Relaxed point defects in W2SrPbO8 (I-4)

Each is one defect in a periodic cell, named by the atoms that it adds and removes. Nearby atoms may have rearranged, and its site needn't be the most stable one. Unless it was free, the lattice is the bulk crystal's, which may come from another functional.

K in place of one Sr atom (KO40Pb5Sr4W10, charge +1), loosely relaxed in r2SCAN:
60
Lattice="-8.1869 -2.729 5.9908 -8.1869 -2.729 -5.9908 2.729 -8.1869 5.9908" pbc="T T T"
O -10.168 -3.884 -4.035
W -5.522 -2.676 -3.031
Pb -8.139 -5.464 -2.925
O -6.664 -3.612 -2.057
O -4.24 -1.964 -2.01
O -12.235 -6.262 -0.967
O -9.711 -4.77 -1.028
O -6.709 -6.267 -0.845
O -4.161 -4.765 -0.791
Sr -8.255 -8.198 0.009
W -10.942 -5.498 0.022
K -8.166 -2.796 0.039
Sr -2.731 -2.713 0.011
W -5.462 -10.819 0.181
W -5.412 -5.582 0.181
O -10.137 -6.781 1
O -11.681 -4.166 0.99
O -15.58 -6.667 1.109
O -6.276 -9.496 1.177
O -4.625 -6.922 1.17
O -6.171 -4.37 1.228
O -12.874 -6.593 1.926
O -9.066 -9.623 1.962
O -3.692 -9.542 2.018
O -1.892 -6.767 2.005
O -3.43 -4.261 1.979
O -7.208 -6.927 2.12
O -8.891 -4.412 2.085
W -8.164 -10.794 2.965
Pb -10.949 -8.196 3.027
Pb -5.456 -8.213 2.996
W -2.763 -5.56 2.993
Pb -5.523 -2.689 3.01
W -8.04 -5.574 3.087
O -6.84 -9.899 3.872
O -4.141 -6.389 3.899
O -9.375 -11.6 3.989
O 1.383 -6.158 4.031
O -1.558 -4.782 4.037
O -12.352 -10.125 4.109
O -9.327 -6.308 4.097
O -6.882 -4.629 4.07
O -4.084 -8.992 4.669
O -6.754 -7.354 4.821
O -9.436 -8.957 4.922
O -1.471 -7.433 4.887
O -12.406 -12.814 5.127
O -9.447 -3.388 5.171
W -2.812 -8.236 5.763
W -8.118 -8.117 5.819
Sr -10.825 -10.906 5.996
Sr -5.458 -5.426 6.026
O -2.107 -9.517 6.775
O -3.554 -6.994 6.793
O -8.836 -6.837 6.822
O -7.43 -9.313 6.914
O -4.707 -9.43 8.143
O -6.142 -6.818 8.078
Pb -8.091 -10.865 8.937
W -5.461 -8.134 9.092

K in place of one Sr atom (KO112Pb14Sr13W28, charge -1), relaxed in r2SCAN:
168
Lattice="0 -5.4579 -11.9816 -2.729 13.6448 -5.9908 13.6448 -2.729 5.9908" pbc="T T T"
O -1.939 6.921 -16.993
O 0.813 6.914 -16.033
W -0.004 2.73 -14.972
Pb 2.72 5.462 -14.976
W 0.041 8.188 -15.026
O -1.206 7.385 -14.05
O -1.281 1.964 -13.974
O 1.278 3.491 -13.975
O 1.277 0.783 -12.963
O -1.288 4.666 -12.952
O 4.182 4.672 -12.974
O 1.293 6.231 -12.952
O 6.724 6.245 -12.978
W 0.001 -0.003 -11.98
Sr 2.736 2.726 -11.982
W 0.015 5.428 -11.975
W 5.454 5.46 -11.988
Sr 2.715 8.181 -11.986
O 0.784 -1.275 -10.996
O 6.245 -1.276 -11.004
O -0.789 1.267 -10.993
O 4.676 1.273 -11.004
O 0.799 4.134 -11.008
O 6.235 4.179 -11.008
O 4.658 6.73 -11.008
O 0.786 9.629 -11.015
O -0.726 6.645 -10.918
O 1.974 -4.179 -10.017
O 3.495 -1.28 -9.987
O 8.948 -1.294 -9.984
O 1.971 1.283 -9.993
O 7.422 1.274 -9.984
O 3.493 4.178 -9.983
O 8.94 4.18 -10.017
O 1.98 6.736 -9.979
O 7.373 6.732 -10.041
O -1.93 9.708 -9.913
Pb -0.005 -2.775 -8.953
Pb 5.457 -2.729 -8.983
Pb 10.916 -2.726 -8.984
W 2.731 0.005 -8.993
W 8.187 -0.009 -8.99
Pb -0.001 2.725 -8.991
Pb 5.458 2.73 -8.982
Pb 10.918 2.772 -8.951
W 2.73 5.456 -8.982
W 8.144 5.456 -9.035
Pb -0.046 8.19 -9.022
Pb 5.456 8.174 -8.986
O 9.394 6.259 -8.062
O 6.909 -6.223 -7.992
O 4.053 -4.706 -8.023
O 9.468 -4.697 -7.99
O 6.911 -0.769 -7.985
O 1.449 -0.743 -7.997
O 9.466 0.739 -7.991
O 4.007 0.766 -7.989
O 1.446 4.693 -7.988
O 6.863 4.706 -8.02
O -1.453 6.211 -7.955
O 4.007 6.221 -7.982
O 1.445 10.154 -7.995
O -1.45 11.729 -7.938
O 1.542 -3.454 -7.061
O 9.373 3.453 -7.058
O 6.916 -3.523 -6.979
O 12.372 -3.518 -6.975
O 9.464 -1.952 -6.972
O 4.052 -1.929 -6.968
O 1.454 1.946 -6.97
O 6.864 1.928 -6.966
O 3.999 3.518 -6.976
O 1.448 7.404 -6.978
O 6.891 7.41 -6.961
O -1.457 8.974 -6.959
O 3.996 8.973 -6.981
Sr 10.917 -5.46 -5.994
W 2.757 -2.712 -6.003
W 8.187 -2.737 -5.991
Sr 0.002 -0.01 -5.991
Sr 5.458 0 -5.988
Sr 10.912 0.006 -5.986
W 2.728 2.733 -5.989
W 8.157 2.711 -5.999
Sr 0 5.464 -5.992
Sr 5.467 5.461 -5.993
K 10.914 5.459 -5.993
W 2.722 8.186 -5.996
W 8.167 8.214 -5.983
Sr -0.001 10.912 -5.992
O 12.858 -6.911 -5.019
O 8.97 -4.011 -5.007
O 7.4 -1.462 -5.008
O 1.953 -1.435 -5.027
O 8.961 1.434 -5.023
O 3.517 1.46 -5.005
O 1.942 4.009 -5.005
O 7.398 4.014 -5.021
O 3.504 6.907 -5.013
O 1.94 9.46 -5.009
O 7.381 9.509 -5.018
O 8.906 6.998 -4.924
O 6.218 -4.012 -4
O 11.674 -4.018 -3.991
O 4.694 -1.455 -3.999
O 10.153 -1.462 -3.995
O 11.665 1.404 -3.961
O 0.765 1.458 -3.997
O 6.223 1.452 -3.994
O -0.76 4.014 -3.993
O 4.695 4.01 -3.996
O 0.76 6.91 -3.99
O 6.196 6.909 -3.99
O -0.759 9.471 -3.985
O 4.686 9.466 -3.996
O 10.115 3.937 -3.918
W 5.456 -2.734 -3
W 10.916 -2.738 -2.994
Pb 2.725 -0.005 -3
Pb 8.194 0 -3
W 0.001 2.734 -2.996
W 5.459 2.732 -2.997
Pb 2.73 5.462 -2.997
Pb 8.231 5.455 -3.03
W 5.448 8.189 -2.993
W 10.915 2.686 -2.946
W 10.915 8.229 -2.949
O 9.635 -3.5 -1.997
O 6.735 -1.972 -2.002
O 12.192 -1.971 -1.996
O 4.182 1.97 -1.998
O 1.28 3.498 -1.999
O 6.74 3.489 -2
O 4.167 7.424 -1.996
O 9.639 7.43 -1.966
O 6.733 8.949 -2
O 9.639 1.913 -1.941
O 12.201 -4.671 -0.968
O 4.19 -0.786 -0.999
O 9.643 -0.802 -0.978
O 1.271 0.804 -0.994
O 6.735 0.78 -0.992
O 12.194 0.778 -0.976
O 4.184 4.671 -0.992
O 9.639 4.668 -0.966
O 6.732 6.242 -0.99
O 9.64 10.136 -0.99
Sr 8.177 -2.73 -0.005
W 0.004 0.004 -0.009
W 5.46 -0.003 -0.007
W 10.913 -0.004 0.003
Sr 2.728 2.733 -0.001
Sr 8.184 2.727 0.001
W 5.461 5.457 -0.007
W 10.914 5.457 0.014
Sr 8.188 8.18 0
O 6.255 -1.273 0.976
O 11.704 -1.273 0.99
O 4.68 1.28 0.971
O 10.131 1.267 0.996
O 11.704 4.185 1.003
O 10.13 6.727 1.001
O 12.893 -4.136 2.026
O 8.948 -1.278 1.992
O 7.426 1.276 1.995
Pb 10.915 -2.735 2.988
W 8.189 -0.002 2.994
O 12.365 -0.758 3.988
